Relaxed structures from a DFT study of these cases:
- atomic C on the Ni/Si-terminated NiSi(111) surface; axes b < a < c, 1.3 C atoms/nm²
- subsurface interstitial C under the Ni/Si-terminated NiSi(111) surface; axes b < a < c, 1.3 C atoms/nm²
- inward diffusion of C at the Ni/Si-terminated NiSi(111) surface; axes b < a < c, 1.3 C atoms/nm²
- outward diffusion of C at the Ni/Si-terminated NiSi(111) surface; axes b < a < c, 1.3 C atoms/nm²
- the transition state for diffusion of C into the Ni/Si-terminated NiSi(111) surface; axes b < a < c, 1.3 C atoms/nm²

They can include metastable forms, forms that only their symmetry keeps from distorting, and reference structures, such as a clean host or a free molecule. Many lattices were held, and may come from another functional. Learned potentials proposed many of the starting structures, and made any amorphous part.

A slab (1 C, 36 Ni and 40 Si atoms), relaxed in rev-vdW-DF2 with the first 26 atoms held:
77
Lattice="10.154 0 0 -0.47 7.5943 0 0 0 24.3" pbc="T T F"
Si 8.977 0.833 5.5
Si 3.665 4.63 5.5
Ni 1.128 0.699 5.714
Ni 5.97 4.496 5.714
Si 5.958 2.223 5.849
Si 0.646 6.02 5.849
Si 3.379 1.497 5.925
Si 8.221 5.294 5.925
Ni 8.209 3.022 6.06
Ni 2.897 6.819 6.06
Si 0.36 2.887 6.274
Si 5.202 6.684 6.274
Ni 7.278 0.711 7.01
Ni 1.966 4.508 7.01
Ni 4.285 3.147 7.279
Ni 9.127 6.944 7.279
Si 1.049 0.97 8.015
Si 5.891 4.768 8.015
Ni 3.354 0.836 8.229
Ni 8.196 4.633 8.229
Si 5.605 1.635 8.44
Si 8.184 2.361 8.365
Si 0.293 5.432 8.44
Si 2.872 6.158 8.365
Ni 0.281 3.159 8.575
Ni 5.123 6.956 8.575
Si 2.584 3.021 8.788
Si 7.428 6.819 8.769
Ni 9.51 0.852 9.547
Ni 4.183 4.648 9.549
Ni 6.491 3.293 9.797
Ni 1.194 7.089 9.815
Si 3.245 1.136 10.536
Si 8.097 4.933 10.511
Ni 5.569 1.004 10.766
Ni 0.26 4.801 10.758
Si 7.824 1.784 10.924
Si 0.234 2.529 10.883
Si 5.062 6.326 10.872
Si 2.498 5.563 10.987
Ni 2.481 3.3 11.128
Ni 7.324 7.096 11.077
Si 4.798 3.178 11.329
Si 9.637 6.971 11.31
Ni 6.397 4.809 12.018
Ni 1.53 1.029 12.06
Ni 8.708 3.467 12.265
Ni 3.355 7.253 12.289
Si 5.426 1.269 13.088
Si 0.149 5.075 13.103
Ni 7.737 1.126 13.176
Ni 2.47 4.95 13.335
Si 4.723 5.755 13.394
Si 7.277 6.452 13.409
Si 9.976 1.963 13.506
Si 2.422 2.658 13.467
Ni 4.692 3.464 13.627
Ni 9.498 7.275 13.579
Si 7.018 3.315 13.763
Si 1.659 7.146 13.838
Ni 3.759 1.149 14.612
Ni 8.601 5.002 14.621
Ni 5.655 7.39 14.826
Ni 0.737 3.627 14.892
Si 7.665 1.41 15.531
Ni 4.599 5.135 15.585
Ni 10.013 1.37 15.748
Si 2.234 5.246 15.693
Si 4.554 2.894 15.98
Ni 6.768 3.582 15.951
Si 9.466 6.722 15.955
Si 2.118 2.155 16.065
Ni 1.49 7.438 16.084
Si 6.972 5.847 16.223
Si 9.024 3.376 16.318
Si 3.746 7.277 16.438
C 5.393 6.608 16.689

A slab (1 C, 36 Ni and 40 Si atoms), relaxed in rev-vdW-DF2 with the first 26 atoms held:
77
Lattice="10.154 0 0 -0.47 7.5943 0 0 0 24.3" pbc="T T F"
Si 8.977 0.833 5.5
Si 3.665 4.63 5.5
Ni 1.128 0.699 5.714
Ni 5.97 4.496 5.714
Si 5.958 2.223 5.849
Si 0.646 6.02 5.849
Si 3.379 1.497 5.925
Si 8.221 5.294 5.925
Ni 8.209 3.022 6.06
Ni 2.897 6.819 6.06
Si 0.36 2.887 6.274
Si 5.202 6.684 6.274
Ni 7.278 0.711 7.01
Ni 1.966 4.508 7.01
Ni 4.285 3.147 7.279
Ni 9.127 6.944 7.279
Si 1.049 0.97 8.015
Si 5.891 4.768 8.015
Ni 3.354 0.836 8.229
Ni 8.196 4.633 8.229
Si 5.605 1.635 8.44
Si 8.184 2.361 8.365
Si 0.293 5.432 8.44
Si 2.872 6.158 8.365
Ni 0.281 3.159 8.575
Ni 5.123 6.956 8.575
Si 2.587 3.025 8.769
Si 7.424 6.824 8.781
Ni 9.5 0.83 9.549
Ni 4.195 4.654 9.552
Ni 6.518 3.293 9.824
Ni 1.176 7.093 9.798
Si 3.237 1.137 10.514
Si 8.089 4.97 10.482
Ni 5.541 0.989 10.748
Si 0.214 2.538 10.85
Ni 0.268 4.826 10.79
Si 7.79 1.71 10.931
Si 5.074 6.309 10.905
Si 2.509 5.591 10.95
Ni 2.477 3.306 11.091
Ni 7.313 7.077 11.141
Si 4.807 3.19 11.315
Si 9.646 6.99 11.358
Ni 1.537 1.046 12.02
Ni 8.61 3.41 12.128
Ni 6.386 4.842 12.084
Ni 3.37 7.262 12.302
Si 5.485 1.248 13.07
Si -0.161 5.083 13.115
Ni 2.374 5.001 13.223
Ni 7.787 1.182 13.341
Si 10.019 2.054 13.414
Si 2.508 2.656 13.371
Si 4.673 5.788 13.508
Si 7.417 6.471 13.544
Ni 4.672 3.505 13.586
Ni 9.573 7.426 13.608
C 8.126 4.684 13.655
Si 6.906 3.255 13.934
Si 1.748 7.331 13.886
Ni 3.866 1.251 14.646
Ni 0.924 3.568 14.718
Ni 5.691 7.41 14.872
Ni 0.578 5.809 15.15
Si 8.96 4.225 15.479
Si 2.618 4.887 15.637
Ni 9.806 1.785 15.707
Si 7.532 1.515 15.765
Ni 4.835 5.245 15.775
Si 4.688 2.988 15.985
Si 9.211 7.188 16.042
Ni 1.967 0.158 16.143
Si 2.198 2.316 16.095
Ni 6.846 3.681 16.214
Si 7.043 6.021 16.207
Si 3.723 7.193 16.279

A slab (1 C, 36 Ni and 40 Si atoms), relaxed in rev-vdW-DF2 with the first 26 atoms held:
77
Lattice="10.154 0 0 -0.47 7.5943 0 0 0 24.3" pbc="T T F"
Si 8.977 0.833 5.5
Si 3.665 4.63 5.5
Ni 1.128 0.699 5.714
Ni 5.97 4.496 5.714
Si 5.958 2.223 5.849
Si 0.646 6.02 5.849
Si 3.379 1.497 5.925
Si 8.221 5.294 5.925
Ni 8.209 3.022 6.06
Ni 2.897 6.819 6.06
Si 0.36 2.887 6.274
Si 5.202 6.684 6.274
Ni 7.278 0.711 7.01
Ni 1.966 4.508 7.01
Ni 4.285 3.147 7.279
Ni 9.127 6.944 7.279
Si 1.049 0.97 8.015
Si 5.891 4.768 8.015
Ni 3.354 0.836 8.229
Ni 8.196 4.633 8.229
Si 5.605 1.635 8.44
Si 8.184 2.361 8.365
Si 0.293 5.432 8.44
Si 2.872 6.158 8.365
Ni 0.281 3.159 8.575
Ni 5.123 6.956 8.575
Si 2.584 3.026 8.774
Si 7.422 6.822 8.761
Ni 4.184 4.648 9.544
Ni 9.507 0.832 9.551
Ni 6.507 3.294 9.815
Ni 1.158 7.091 9.821
Si 3.212 1.146 10.524
Si 8.1 4.965 10.476
Ni 5.531 0.994 10.717
Ni 0.266 4.824 10.832
Si 7.792 1.721 10.908
Si 0.217 2.53 10.87
Si 2.5 5.585 10.934
Si 5.051 6.317 10.898
Ni 2.468 3.309 11.104
Ni 7.297 7.09 11.079
Si 4.794 3.19 11.316
Si 9.624 6.98 11.398
Ni 6.363 4.836 12.044
Ni 1.518 1.059 12.059
Ni 8.633 3.395 12.128
Ni 3.354 7.267 12.274
Si 5.46 1.291 13.023
Si -0.157 5.038 13.244
Ni 2.315 4.976 13.193
Ni 7.775 1.186 13.295
Si 2.407 2.7 13.434
C 7.923 4.679 13.426
Si 9.989 2.048 13.537
Si 4.618 5.753 13.48
Si 7.365 6.502 13.453
Ni 4.66 3.476 13.598
Ni 9.557 7.362 13.679
Si 1.695 7.192 13.831
Si 6.925 3.228 13.995
Ni 3.817 1.219 14.566
Ni 5.642 7.417 14.794
Ni 0.786 3.699 14.923
Ni 8.685 5.185 15.223
Si 2.326 5.288 15.588
Si 7.692 1.382 15.729
Ni 4.688 5.179 15.701
Ni -0.061 1.472 15.817
Si 2.203 2.249 16.042
Si 4.592 2.945 15.994
Ni 1.648 7.57 16.042
Si 6.781 5.98 16.11
Si 9.721 6.879 16.083
Ni 6.771 3.614 16.202
Si 3.852 7.224 16.306
Si 9.082 3.346 16.471

A slab (1 C, 36 Ni and 40 Si atoms), relaxed in rev-vdW-DF2 with the first 26 atoms held:
77
Lattice="10.154 0 0 -0.47 7.5943 0 0 0 24.3" pbc="T T F"
Si 8.977 0.833 5.5
Si 3.665 4.63 5.5
Ni 1.128 0.699 5.714
Ni 5.97 4.496 5.714
Si 5.958 2.223 5.849
Si 0.646 6.02 5.849
Si 3.379 1.497 5.925
Si 8.221 5.294 5.925
Ni 8.209 3.022 6.06
Ni 2.897 6.819 6.06
Si 0.36 2.887 6.274
Si 5.202 6.684 6.274
Ni 7.278 0.711 7.01
Ni 1.966 4.508 7.01
Ni 4.285 3.147 7.279
Ni 9.127 6.944 7.279
Si 1.049 0.97 8.015
Si 5.891 4.768 8.015
Ni 3.354 0.836 8.229
Ni 8.196 4.633 8.229
Si 5.605 1.635 8.44
Si 8.184 2.361 8.365
Si 0.293 5.432 8.44
Si 2.872 6.158 8.365
Ni 0.281 3.159 8.575
Ni 5.123 6.956 8.575
Si 2.583 3.025 8.782
Si 7.423 6.811 8.77
Ni 9.505 0.832 9.523
Ni 4.186 4.646 9.556
Ni 6.497 3.297 9.813
Ni 1.18 7.091 9.797
Si 3.23 1.146 10.528
Si 8.084 4.943 10.523
Ni 5.551 0.99 10.724
Ni 0.241 4.836 10.844
Si 7.798 1.721 10.891
Si 0.2 2.533 10.862
Si 5.063 6.308 10.894
Si 2.502 5.58 10.952
Ni 2.455 3.305 11.118
Ni 7.311 7.078 11.096
Si 4.787 3.167 11.327
Si 9.649 7.03 11.318
Ni 1.536 1.097 12.057
Ni 6.376 4.803 12.07
Ni 8.605 3.397 12.167
Ni 3.399 7.262 12.268
Si 5.472 1.287 13.049
Ni 7.755 1.15 13.229
Si -0.048 4.855 13.218
Ni 2.309 4.958 13.228
Si 7.307 6.452 13.391
Si 2.433 2.683 13.476
Si 4.637 5.72 13.469
Ni 9.647 7.527 13.548
Si 9.927 2.142 13.575
Ni 4.667 3.443 13.614
Si 7.025 3.343 13.849
Si 1.723 7.162 13.779
C 8.897 5.881 14.215
Ni 3.81 1.141 14.546
Ni 5.665 7.326 14.839
Ni 0.814 3.601 15.01
Si 7.621 1.289 15.613
Si 2.259 5.239 15.635
Ni 4.594 5.093 15.68
Ni 10.046 1.363 15.803
Ni 8.658 4.821 15.786
Si 9.626 6.759 15.892
Si 4.484 2.865 16.03
Ni 1.579 7.465 15.993
Si 2.184 2.129 16.096
Ni 6.654 3.435 16.083
Si 6.702 5.779 16.132
Si 3.798 7.158 16.265
Si 8.893 2.928 16.831
